Relaxed structures from a DFT study of F on O's site in amorphous In-Ga-Zn oxide (In:Ga:Zn = 3:2:1)

They can include metastable forms and reference structures, such as a clean host or a free molecule. Learned potentials proposed many of the starting structures, and made any amorphous part.

A periodic cell (FGa24In36O101Zn12, charge +1), relaxed in r2SCAN:
174
Lattice="13.0706 0 0 0 13.0706 0 0 0 13.0706" pbc="T T T"
O 7 12.29 0.133
Ga 10.986 2.069 0.159
O 12.093 9.266 0.258
O 10.391 12.052 0.342
Ga 5.469 11.256 0.384
Zn 8.184 2.52 0.717
O 8.738 9.194 0.699
In 12.301 11.367 0.742
O 6.259 1.773 0.901
O 0.603 3.022 0.885
O 10.296 3.648 0.913
O 3.219 1.347 0.988
O 4.521 4.04 1.069
Ga 7.852 5.86 1.11
Zn 4.564 5.981 1.147
Zn 0.601 8.324 1.106
O 3.845 11.775 1.116
In 10.498 8.068 1.253
O 5.891 9.742 1.368
O 6.443 6.906 1.489
In 2.565 3.46 1.585
O 7.674 4.133 1.626
Ga 0.013 5.361 1.594
O 0.966 12.242 1.6
O 11.491 1.144 1.655
O 9.641 6.08 1.699
Ga 7.139 0.111 1.81
In 3.776 9.485 2.039
O 1.764 5.384 2.164
O 12.357 7.102 2.167
Ga 4.099 0.36 2.331
O 8.514 1.277 2.288
O 1.664 9.376 2.304
O 8.263 11.683 2.383
In 10.046 12.778 2.382
In 5.985 3.345 2.482
O 4.053 7.37 2.501
In 7.767 9.731 2.478
Ga 10.249 4.48 2.648
In 12.826 2.282 2.733
O 11.569 11.271 2.813
O 12.154 4.353 2.875
O 5.722 12.672 2.91
O 4.603 1.983 3.311
O 9.871 8.66 3.272
Ga 1.266 12.355 3.402
O 1.644 2.955 3.527
O 5.024 4.948 3.536
Zn 2.542 6.603 3.454
In 5.919 6.898 3.667
O 2.942 13.059 3.768
O 7.263 8.477 3.949
Ga 11.062 9.919 3.942
O 0.098 0.628 4.035
O 4.256 10.062 3.983
Ga 12.119 7.045 4.051
Ga 1.168 9.445 4.088
Zn 8.839 1.901 4.176
O 9.924 3.501 4.157
O 7.747 5.885 4.187
O 12.498 8.836 4.356
O 9.798 0.156 4.531
Ga 8.924 7.286 4.515
Zn 2.534 1.672 4.627
O 7.018 2.754 4.556
Zn 0.912 4.398 4.629
O 10.565 6.253 4.608
O 2.204 8.117 4.83
O 1.154 11.126 4.774
In 5.419 11.585 4.758
Ga 5.513 1.762 4.912
O 0.368 6.206 4.928
Ga 4.305 4.528 5.127
O 2.721 5.416 5.241
In 11.787 12.741 5.239
O 7.362 10.918 5.297
O 10.789 10.812 5.489
O 3.94 2.696 5.648
Zn 7.437 4.55 5.597
Zn 3.864 8.894 5.623
O 5.361 7.529 5.702
O 5.734 0.287 5.921
O 12.741 3.591 5.902
In 10.775 4.501 5.935
In 6.816 9.034 6.098
In 9.022 11.72 6.128
Ga 1.73 6.802 6.183
O 8.676 8.055 6.158
O 5.586 4.768 6.412
F 1.479 1.311 6.477
O 4.956 10.321 6.538
O 11.372 1.32 6.566
O 8.893 4.538 6.84
Ga 12.95 2.183 7.026
O 12.661 11.981 6.984
O 3.165 7.713 7.266
O 8.759 0.342 7.351
In 1.567 11.798 7.361
In 4.79 6.382 7.52
In 3.988 3.021 7.686
O 0.831 6.646 7.749
O 11.243 8.259 7.692
In 11.934 10.171 7.721
In 6.771 0.619 7.793
O 9.748 10.651 7.939
Ga 10.338 1.097 8.035
O 5.907 2.442 8.097
O 11.289 4.964 8.083
In 9.223 8.532 8.099
O 3.425 12.277 8.102
O 7.179 9.149 8.224
Ga 4.797 11.034 8.209
O 1.082 9.888 8.26
O 3.569 4.881 8.388
Zn 12.094 6.704 8.36
O 12.844 2.045 8.829
In 9.227 4.957 8.895
O 6.107 12.114 8.894
In 1.901 7.941 8.969
O 9.895 2.53 9.107
O 2.922 2.351 9.264
O 1.082 12.582 9.315
O 5.577 6.881 9.351
O 4.606 9.665 9.481
O 10.8 0.037 9.584
O 9.001 7.054 9.576
Ga 6.156 8.606 9.613
In 11.855 3.596 9.734
Ga 6.427 3.012 9.784
O 7.411 4.527 9.779
Zn 9.871 11.231 9.776
O 11.926 10.418 9.937
In 2.96 0.416 9.978
O 7.249 1.398 10.106
O 12.723 7.465 10.201
In 2.942 4.284 10.302
In 0.948 10.725 10.37
In 12.728 0.46 10.485
O 2.466 6.396 10.549
In 9.248 1.132 10.627
O 0.65 4.133 10.709
O 10.421 4.682 10.674
O 2.268 9.039 10.751
O 8.502 12.161 10.895
In 6.382 12.666 10.949
O 5.19 3.772 10.978
In 6.224 5.764 11.034
O 9.481 9.552 11.025
In 11.502 8.825 11.224
Ga 3.859 10.136 11.194
O 2.798 11.651 11.246
O 4.643 0.763 11.284
Ga 8.71 7.743 11.309
O 6.876 8.22 11.315
In 0.504 6.102 11.488
O 1.511 1.126 11.554
O 12.064 2.141 11.711
O 5.516 10.869 11.666
Ga 3.043 7.528 11.992
O 0.159 11.907 12.008
Ga 0.914 2.812 12.113
O 2.7 3.528 12.275
O 8.049 5.972 12.306
O 4.704 6.585 12.341
O 10.327 7.359 12.28
O 9.326 1.684 12.54
In 4.607 2.399 12.61
In 10.278 5.246 12.583
In 8.815 10.988 12.64
O 3.881 9.048 12.809
O 12.354 5.405 13.002
O 1.536 7.183 12.99
In 2.156 12.74 13.008
Zn 5.88 8.243 13.056

A periodic cell (FGa24In36O101Zn12, charge +1), relaxed in HSE06:
174
Lattice="13.0706 0 0 0 13.0706 0 0 0 13.0706" pbc="T T T"
Ga 10.968 2.07 0.15
O 7.01 12.263 0.166
O 12.082 9.262 0.25
Ga 5.46 11.257 0.383
O 10.367 12.051 0.352
Zn 8.147 2.488 0.704
O 8.753 9.22 0.712
In 12.276 11.365 0.719
O 6.231 1.762 0.907
O 0.614 2.999 0.874
O 10.289 3.658 0.888
O 3.215 1.351 0.985
O 4.492 4.036 1.081
Ga 7.846 5.845 1.091
Zn 0.598 8.325 1.09
O 3.853 11.79 1.119
Zn 4.571 5.981 1.155
In 10.487 8.066 1.253
O 5.88 9.738 1.359
O 6.448 6.898 1.491
In 2.548 3.461 1.579
O 7.641 4.122 1.592
Ga 0.005 5.372 1.595
O 0.95 12.22 1.57
O 11.461 1.162 1.654
O 9.63 6.071 1.691
Ga 7.139 0.083 1.837
O 1.76 5.385 2.134
In 3.798 9.462 2.062
O 12.34 7.102 2.158
Ga 4.098 0.366 2.328
O 8.506 1.261 2.28
O 1.699 9.328 2.298
In 10.042 12.77 2.391
In 5.967 3.343 2.472
O 4.064 7.358 2.529
In 7.752 9.733 2.459
O 8.255 11.679 2.457
Ga 10.249 4.463 2.617
In 12.826 2.273 2.705
O 11.547 11.251 2.772
O 12.147 4.338 2.851
O 5.715 12.692 2.939
O 4.596 1.992 3.319
O 9.889 8.643 3.274
Ga 1.252 12.366 3.37
O 1.62 2.964 3.521
Zn 2.525 6.594 3.46
O 5.064 4.949 3.554
O 2.912 0.018 3.736
In 5.942 6.904 3.674
O 7.262 8.502 3.944
Ga 11.069 9.921 3.928
O 0.066 0.62 3.997
Ga 12.127 7.056 4.044
O 4.293 10.076 3.979
Ga 1.177 9.443 4.071
Zn 8.849 1.913 4.157
O 9.902 3.539 4.15
O 7.766 5.916 4.201
O 12.507 8.842 4.333
O 9.823 0.174 4.529
Ga 8.945 7.307 4.519
Zn 2.556 1.7 4.608
O 7.02 2.753 4.551
Zn 0.883 4.39 4.643
O 10.593 6.285 4.661
O 1.145 11.127 4.71
O 0.438 6.236 4.84
In 5.446 11.585 4.769
Ga 5.52 1.766 4.906
O 2.224 8.149 4.853
Ga 4.322 4.537 5.135
O 2.735 5.411 5.249
In 11.806 12.736 5.242
O 7.359 10.933 5.362
O 10.787 10.835 5.456
Zn 7.442 4.56 5.592
Zn 3.891 8.898 5.62
O 3.96 2.708 5.66
O 5.384 7.537 5.715
O 5.733 0.295 5.92
O 12.693 3.626 5.925
In 10.745 4.527 5.94
In 6.825 9.038 6.105
In 9.043 11.725 6.121
Ga 1.757 6.814 6.171
O 8.683 8.082 6.151
O 5.593 4.784 6.42
F 1.458 1.385 6.458
O 4.953 10.334 6.545
O 11.399 1.275 6.595
O 8.89 4.551 6.856
Ga 12.931 2.213 7.037
O 12.697 11.918 6.952
O 3.186 7.688 7.284
O 8.763 0.329 7.354
In 1.568 11.785 7.422
In 4.804 6.375 7.537
In 4.003 3.009 7.694
O 0.825 6.692 7.717
O 11.245 8.265 7.704
In 6.778 0.613 7.776
In 11.95 10.158 7.757
O 9.771 10.648 7.934
Ga 10.341 1.078 8.047
O 5.909 2.421 8.112
O 11.274 4.968 8.108
In 9.231 8.535 8.085
O 3.415 12.268 8.136
O 7.19 9.138 8.224
Ga 4.803 11.039 8.215
O 1.092 9.885 8.292
O 3.6 4.86 8.404
Zn 12.097 6.705 8.369
O 12.83 2.06 8.838
In 9.22 4.969 8.907
O 6.104 12.132 8.887
In 1.913 7.938 8.961
O 9.895 2.504 9.113
O 2.929 2.341 9.258
O 1.071 12.58 9.34
O 5.595 6.88 9.358
O 4.627 9.677 9.491
O 10.797 0.026 9.601
O 9.011 7.066 9.568
Ga 6.167 8.607 9.614
In 11.835 3.593 9.745
Ga 6.435 3.004 9.79
O 7.403 4.527 9.768
Zn 9.861 11.221 9.776
In 2.95 0.42 9.998
O 11.943 10.386 9.951
O 7.25 1.395 10.124
O 12.698 7.436 10.226
In 2.932 4.27 10.293
In 0.947 10.72 10.393
In 12.718 0.456 10.499
O 2.463 6.387 10.538
In 9.239 1.119 10.626
O 0.637 4.13 10.715
O 10.39 4.65 10.686
O 2.275 9.034 10.736
O 8.485 12.156 10.898
In 6.373 12.671 10.939
O 5.208 3.759 10.992
In 6.214 5.745 11.03
O 9.493 9.553 11.036
In 11.495 8.807 11.23
Ga 3.858 10.14 11.194
O 4.638 0.763 11.282
Ga 8.704 7.742 11.298
O 6.888 8.254 11.313
O 2.781 11.643 11.266
In 0.516 6.093 11.49
O 1.507 1.112 11.563
O 12.064 2.129 11.715
O 5.5 10.902 11.667
Ga 3.047 7.525 11.977
O 0.13 11.906 11.997
Ga 0.915 2.802 12.105
O 2.703 3.513 12.249
O 8.028 5.981 12.291
O 4.705 6.577 12.336
O 10.306 7.359 12.289
O 9.318 1.696 12.52
In 4.596 2.393 12.612
In 10.289 5.256 12.576
In 8.815 10.988 12.631
O 3.893 9.04 12.79
O 12.358 5.41 12.999
O 1.537 7.191 12.966
Zn 5.875 8.233 13.044
In 2.157 12.74 13.018

A periodic cell (FGa24In36O101Zn12, charge -1), relaxed in r2SCAN:
174
Lattice="13.0706 0 0 0 13.0706 0 0 0 13.0706" pbc="T T T"
Ga 10.89 2.053 0.143
O 6.98 12.277 0.137
O 12.092 9.246 0.225
O 10.368 12.108 0.319
Ga 5.447 11.232 0.362
O 8.744 9.234 0.684
In 12.261 11.351 0.713
Zn 8.13 2.553 0.751
O 3.181 1.268 0.864
O 6.223 1.755 0.95
O 0.718 3.084 0.936
O 10.211 3.631 0.918
O 4.561 4.027 1.045
Zn 0.604 8.275 1.081
O 3.83 11.694 1.115
Ga 7.783 5.808 1.169
Zn 4.514 5.952 1.178
In 10.486 8.075 1.236
O 5.881 9.72 1.341
Ga 0.081 5.222 1.521
O 6.403 6.909 1.502
O 11.455 1.171 1.638
O 0.931 12.19 1.578
O 7.596 4.103 1.748
O 9.604 6.075 1.68
Ga 7.113 0.134 1.81
In 2.697 3.341 1.829
O 12.342 7.049 2.067
In 3.782 9.529 2.092
O 1.816 5.316 2.153
Ga 4.067 0.414 2.29
O 8.497 1.292 2.312
O 1.665 9.321 2.301
O 8.232 11.715 2.403
In 10.038 12.796 2.409
O 4.003 7.389 2.519
In 7.74 9.759 2.451
In 5.904 3.247 2.627
Ga 10.211 4.471 2.638
In 12.818 2.276 2.724
O 11.483 11.216 2.726
O 12.114 4.338 2.827
O 5.683 12.799 2.916
O 4.174 2.188 3.121
O 9.846 8.677 3.245
Ga 1.232 12.363 3.388
Zn 2.461 6.617 3.454
O 4.988 4.968 3.554
O 1.553 2.896 3.673
In 5.876 6.926 3.676
O 2.934 12.981 3.673
O 13.063 0.575 3.939
Ga 12.136 7.016 3.942
O 7.228 8.522 3.93
Ga 11.051 9.927 3.934
O 4.367 10.144 3.995
O 7.772 5.959 4.095
Ga 1.134 9.452 4.076
Zn 8.764 1.907 4.204
O 9.798 3.551 4.156
O 12.472 8.811 4.287
Ga 8.933 7.355 4.464
O 9.806 0.191 4.554
Zn 2.78 1.636 4.582
Zn 0.889 4.423 4.648
O 10.581 6.301 4.576
O 6.93 2.787 4.674
O 0.56 6.317 4.658
O 1.043 11.128 4.744
In 5.455 11.752 4.793
O 2.251 8.241 4.885
Ga 4.312 4.526 5.177
O 2.741 5.436 5.298
O 7.384 10.972 5.319
In 11.807 12.818 5.322
Zn 7.482 4.664 5.509
O 10.824 10.83 5.476
Zn 3.907 8.977 5.626
O 5.352 7.559 5.705
O 3.937 2.759 5.789
O 12.582 3.856 5.869
In 10.667 4.564 5.915
O 5.887 0.335 6.045
Ga 5.722 2.176 5.963
O 8.694 8.128 6.104
In 6.806 9.077 6.067
In 9.069 11.735 6.143
F 1.94 0.595 6.228
Ga 1.785 6.872 6.151
O 5.689 4.837 6.343
O 11.519 1.481 6.518
O 4.985 10.378 6.547
O 8.856 4.705 6.84
Ga 13.046 2.484 7.039
O 12.58 12.012 7.079
O 3.192 7.707 7.298
In 1.554 11.886 7.348
O 9.003 0.314 7.437
In 2.487 3.069 7.455
In 4.75 6.296 7.516
O 0.78 6.728 7.646
O 11.229 8.236 7.697
In 11.93 10.149 7.706
O 6.165 2.39 7.764
In 7 0.478 7.916
O 9.726 10.604 7.95
Ga 10.644 1.163 8.112
In 9.204 8.502 8.079
O 3.42 4.789 8.228
O 11.264 4.944 8.196
O 7.144 9.044 8.206
O 1.075 9.917 8.214
Ga 4.821 11.001 8.25
O 3.415 12.16 8.272
Zn 12.076 6.673 8.36
O 12.532 1.981 8.823
In 9.208 4.932 8.921
In 1.884 7.949 8.942
O 6.187 12.001 8.947
O 9.828 2.537 9.087
O 3.134 2.308 9.254
O 1.059 12.64 9.326
O 5.505 6.791 9.374
Ga 6.309 3.03 9.5
O 4.597 9.594 9.487
O 8.999 7.049 9.592
Ga 6.118 8.512 9.595
O 10.799 0.039 9.692
O 7.34 4.517 9.655
Zn 9.877 11.266 9.757
In 11.788 3.59 9.872
O 11.931 10.385 9.922
In 2.98 0.402 9.99
O 7.137 1.418 10.013
In 3.106 4.26 10.238
O 12.712 7.411 10.196
In 0.949 10.745 10.313
O 2.489 6.372 10.497
In 12.715 0.465 10.566
In 9.161 1.184 10.573
O 0.647 4.079 10.677
O 2.219 9.03 10.727
O 10.268 4.588 10.763
O 5.205 3.737 10.87
O 8.467 12.2 10.873
In 6.249 5.697 11.049
O 9.479 9.576 11.022
In 6.351 12.666 10.972
In 11.506 8.803 11.202
Ga 3.839 10.098 11.178
O 4.63 0.726 11.346
Ga 8.697 7.779 11.298
O 6.86 8.173 11.305
O 2.78 11.618 11.25
In 0.543 6.042 11.451
O 1.489 1.128 11.568
O 5.496 10.849 11.65
O 12.05 2.166 11.775
Ga 3.058 7.473 11.964
O 0.142 11.882 11.993
Ga 1 2.837 12.147
O 2.757 3.549 12.182
O 4.699 6.518 12.342
O 10.292 7.363 12.267
O 8 5.907 12.356
O 9.223 1.701 12.513
In 4.592 2.417 12.6
In 10.243 5.264 12.632
In 8.81 11.026 12.617
O 3.886 8.992 12.758
O 12.354 5.34 12.951
O 1.544 7.134 12.959
Zn 5.842 8.196 13.05
In 2.136 12.686 12.999

A periodic cell (FGa24In36O101Zn12, charge -1), relaxed in HSE06:
174
Lattice="13.0706 0 0 0 13.0706 0 0 0 13.0706" pbc="T T T"
Ga 10.872 2.055 0.137
O 12.082 9.242 0.227
O 6.977 12.261 0.16
O 10.349 12.113 0.329
Ga 5.439 11.226 0.356
Zn 8.104 2.532 0.748
O 8.757 9.263 0.694
In 12.236 11.352 0.693
O 3.192 1.25 0.855
O 0.744 3.053 0.932
O 10.199 3.643 0.895
O 6.201 1.75 0.958
O 4.529 4.021 1.05
Ga 7.783 5.794 1.144
Zn 0.608 8.278 1.066
O 3.829 11.671 1.122
Zn 4.538 5.95 1.18
In 10.475 8.076 1.237
O 5.874 9.714 1.333
Ga 0.068 5.257 1.54
O 6.414 6.9 1.499
O 0.91 12.173 1.548
O 11.422 1.194 1.645
O 7.565 4.097 1.727
O 9.598 6.07 1.671
Ga 7.1 0.119 1.828
In 2.683 3.343 1.843
O 12.34 7.053 2.075
In 3.802 9.533 2.119
O 1.804 5.316 2.158
Ga 4.063 0.424 2.295
O 8.482 1.28 2.31
O 1.698 9.288 2.293
In 7.729 9.764 2.433
O 8.218 11.715 2.449
In 10.027 12.795 2.418
O 4.027 7.395 2.532
In 5.885 3.254 2.621
Ga 10.21 4.461 2.612
In 12.819 2.271 2.699
O 11.461 11.211 2.694
O 12.106 4.324 2.807
O 5.669 12.809 2.937
O 4.155 2.204 3.114
O 9.863 8.668 3.238
Ga 1.212 12.367 3.354
Zn 2.482 6.607 3.458
O 5.002 4.976 3.563
O 2.897 13.009 3.643
O 1.528 2.902 3.674
In 5.896 6.934 3.679
O 13.04 0.571 3.911
O 7.236 8.542 3.92
Ga 11.058 9.932 3.916
Ga 12.137 7.028 3.952
O 4.386 10.164 4.003
O 9.782 3.578 4.143
O 7.773 5.981 4.116
Ga 1.14 9.444 4.055
Zn 8.765 1.92 4.19
O 12.476 8.819 4.267
Ga 8.94 7.371 4.462
O 9.819 0.206 4.552
Zn 2.763 1.644 4.581
O 10.588 6.323 4.597
O 6.914 2.793 4.676
Zn 0.858 4.418 4.665
O 0.551 6.316 4.673
O 1.028 11.122 4.678
In 5.483 11.751 4.808
O 2.249 8.247 4.892
Ga 4.312 4.531 5.177
O 2.742 5.442 5.294
In 11.822 12.806 5.315
O 10.813 10.852 5.439
O 7.385 10.982 5.375
Zn 7.477 4.672 5.521
Zn 3.921 8.978 5.619
O 5.368 7.572 5.702
O 3.938 2.765 5.789
O 12.542 3.844 5.88
In 10.652 4.585 5.902
Ga 5.718 2.175 5.966
O 5.885 0.339 6.05
Ga 1.788 6.876 6.15
O 8.695 8.143 6.097
In 6.812 9.08 6.073
In 9.087 11.739 6.142
F 1.953 0.568 6.237
O 5.676 4.853 6.348
O 11.546 1.427 6.548
O 4.982 10.387 6.556
O 8.866 4.709 6.848
O 12.612 11.952 7.039
Ga 13.033 2.485 7.053
O 3.205 7.692 7.301
O 8.999 0.299 7.441
In 1.557 11.899 7.398
In 2.484 3.068 7.456
In 4.748 6.29 7.527
O 0.79 6.767 7.652
O 11.24 8.241 7.693
In 11.956 10.134 7.739
O 6.17 2.385 7.765
In 7.003 0.48 7.908
O 9.754 10.599 7.946
Ga 10.639 1.155 8.125
In 9.22 8.507 8.057
O 3.422 4.779 8.231
O 11.264 4.952 8.219
O 7.162 9.037 8.203
O 1.093 9.926 8.236
Ga 4.824 11.01 8.255
O 3.41 12.156 8.314
Zn 12.087 6.68 8.378
O 12.528 1.993 8.838
In 9.22 4.944 8.926
In 1.907 7.962 8.934
O 6.187 12.017 8.94
O 9.829 2.52 9.099
O 3.098 2.303 9.254
O 1.049 12.642 9.349
O 5.527 6.789 9.367
Ga 6.335 3.026 9.499
O 4.618 9.6 9.489
O 7.354 4.518 9.649
O 9.019 7.066 9.578
Ga 6.132 8.512 9.588
O 10.799 0.033 9.702
Zn 9.872 11.258 9.757
In 11.783 3.591 9.88
O 11.95 10.355 9.933
In 2.971 0.41 10.011
O 7.149 1.411 10.005
In 3.122 4.25 10.23
O 12.686 7.388 10.233
In 0.951 10.746 10.329
O 2.494 6.367 10.492
In 12.708 0.466 10.581
In 9.16 1.174 10.575
O 0.626 4.079 10.704
O 2.22 9.034 10.709
O 10.265 4.58 10.768
O 5.22 3.732 10.859
O 8.456 12.2 10.881
In 6.255 5.685 11.038
O 9.495 9.585 11.036
In 6.347 12.669 10.961
In 11.505 8.794 11.216
Ga 3.839 10.1 11.168
O 4.641 0.741 11.329
Ga 8.703 7.789 11.277
O 6.877 8.191 11.294
O 2.77 11.615 11.27
In 0.556 6.037 11.457
O 1.483 1.112 11.582
O 5.483 10.878 11.644
O 12.043 2.149 11.781
Ga 3.074 7.458 11.952
O 0.116 11.878 11.983
Ga 1.01 2.827 12.146
O 2.769 3.527 12.149
O 7.989 5.901 12.34
O 4.713 6.499 12.334
O 10.271 7.368 12.277
O 9.213 1.71 12.5
In 4.582 2.409 12.604
In 10.257 5.275 12.622
In 8.808 11.035 12.616
O 3.913 8.974 12.712
O 1.556 7.137 12.944
O 12.36 5.356 12.963
Zn 5.843 8.185 13.036
In 2.136 12.678 13.008

A periodic cell (Ga24In36O102Zn12), relaxed in r2SCAN:
174
Lattice="13.0706 0 0 0 13.0706 0 0 0 13.0706" pbc="T T T"
Ga 10.917 2.048 0.13
O 6.977 12.277 0.127
O 12.089 9.229 0.238
O 10.361 12.072 0.324
Ga 5.436 11.242 0.364
Zn 8.158 2.547 0.732
O 8.771 9.232 0.687
In 12.259 11.332 0.736
O 3.191 1.259 0.886
O 6.243 1.765 0.915
O 0.706 3.119 0.935
O 10.25 3.627 0.902
O 4.581 4.053 0.999
Ga 7.817 5.801 1.111
Zn 4.555 5.972 1.14
Zn 0.612 8.254 1.088
O 3.809 11.656 1.125
In 10.499 8.041 1.234
O 5.893 9.723 1.324
Ga 0.095 5.224 1.531
O 6.452 6.918 1.456
O 11.467 1.146 1.627
O 0.918 12.197 1.61
O 7.642 4.106 1.726
O 9.627 6.061 1.654
Ga 7.096 0.143 1.801
In 2.709 3.373 1.807
O 12.371 7.042 2.107
In 3.779 9.528 2.054
O 1.825 5.342 2.185
O 8.504 1.287 2.288
O 1.665 9.327 2.286
Ga 4.057 0.514 2.375
In 7.744 9.747 2.431
O 8.195 11.716 2.414
In 10.01 12.774 2.375
O 4.053 7.402 2.477
In 5.926 3.277 2.557
Ga 10.24 4.475 2.634
In 12.811 2.276 2.711
O 12.137 4.342 2.842
O 11.496 11.237 2.772
O 5.661 12.822 2.918
O 4.192 2.27 3.097
O 9.876 8.641 3.254
Zn 2.549 6.617 3.443
Ga 1.257 12.361 3.399
O 5.034 5.003 3.496
O 1.546 2.916 3.623
In 5.927 6.943 3.632
O 2.927 13.056 3.774
O 7.251 8.532 3.933
Ga 11.065 9.898 3.938
O 0.053 0.606 4
Ga 12.152 7.001 3.979
O 4.332 10.118 3.98
O 7.806 5.955 4.077
Ga 1.158 9.44 4.066
Zn 8.832 1.903 4.174
O 9.914 3.509 4.156
O 12.497 8.803 4.307
O 9.787 0.152 4.527
Ga 8.975 7.329 4.481
O 7.022 2.793 4.626
O 10.602 6.25 4.601
Zn 2.533 1.651 4.715
Zn 0.923 4.394 4.672
O 1.085 11.12 4.738
O 2.238 8.162 4.835
In 5.438 11.709 4.759
O 0.445 6.229 4.853
Ga 4.354 4.554 5.103
In 11.78 12.743 5.232
O 2.767 5.429 5.256
O 7.351 10.956 5.334
Zn 7.562 4.672 5.495
O 10.81 10.803 5.483
O 4.023 2.744 5.618
Zn 3.901 8.927 5.599
O 5.366 7.528 5.68
Ga 5.798 2.147 5.812
In 10.826 4.491 5.94
O 5.89 0.325 5.991
O 12.778 3.66 5.999
O 8.686 8.087 6.12
In 6.803 9.053 6.066
In 9.04 11.732 6.124
Ga 1.767 6.826 6.16
O 5.727 4.79 6.302
O 11.433 1.36 6.511
O 4.935 10.37 6.534
O 1.719 1.443 6.616
O 8.941 4.566 6.803
Ga 0.01 2.136 6.988
O 12.639 12.027 7.005
O 3.215 7.667 7.264
O 8.859 0.336 7.389
In 1.557 12.014 7.396
In 4.774 6.253 7.485
In 3.329 2.692 7.573
O 0.821 6.745 7.704
O 11.245 8.277 7.676
In 11.967 10.178 7.701
O 5.706 2.304 7.797
In 6.862 0.461 7.901
O 9.742 10.648 7.933
Ga 10.484 1.117 8.041
O 11.296 4.99 8.123
In 9.22 8.537 8.071
O 3.529 4.663 8.229
O 7.152 9.079 8.198
O 1.115 9.973 8.233
Ga 4.762 11.003 8.228
O 3.444 12.308 8.193
Zn 12.097 6.726 8.358
O 12.721 1.997 8.803
In 9.229 4.936 8.873
In 1.942 8.003 8.92
O 6.128 11.978 8.959
O 9.877 2.547 9.052
O 5.507 6.803 9.332
O 1.063 12.613 9.378
O 2.909 2.289 9.462
Ga 6.271 3.034 9.475
O 9 7.043 9.549
O 4.558 9.597 9.467
O 10.793 0.062 9.631
O 7.324 4.506 9.556
Ga 6.109 8.528 9.567
In 11.859 3.604 9.744
Zn 9.883 11.271 9.753
O 7.152 1.428 9.9
O 11.908 10.404 9.915
In 2.958 0.353 10.101
O 12.682 7.446 10.204
In 3.01 4.3 10.256
In 0.923 10.719 10.354
In 9.168 1.21 10.548
O 2.481 6.391 10.472
In 12.709 0.482 10.556
O 0.657 4.113 10.692
O 10.348 4.605 10.685
O 2.218 9.028 10.741
O 5.18 3.739 10.838
O 8.476 12.223 10.864
In 6.241 5.689 10.996
O 9.456 9.573 11
In 6.371 12.657 10.971
In 11.48 8.82 11.212
Ga 3.843 10.086 11.189
O 4.672 0.74 11.329
Ga 8.693 7.75 11.263
O 6.86 8.167 11.27
O 2.78 11.602 11.284
In 0.516 6.081 11.446
O 1.471 1.098 11.639
O 5.497 10.846 11.647
O 12.061 2.172 11.748
Ga 3.065 7.461 11.958
O 0.124 11.864 12.011
Ga 0.986 2.835 12.152
O 2.745 3.546 12.209
O 8.012 5.872 12.292
O 4.712 6.516 12.301
O 10.276 7.352 12.251
O 9.248 1.707 12.486
In 4.587 2.427 12.587
In 10.273 5.237 12.578
In 8.799 11.009 12.601
O 3.899 8.976 12.753
O 12.356 5.383 12.968
O 1.558 7.123 12.958
Zn 5.861 8.207 13.022
In 2.138 12.666 13.055
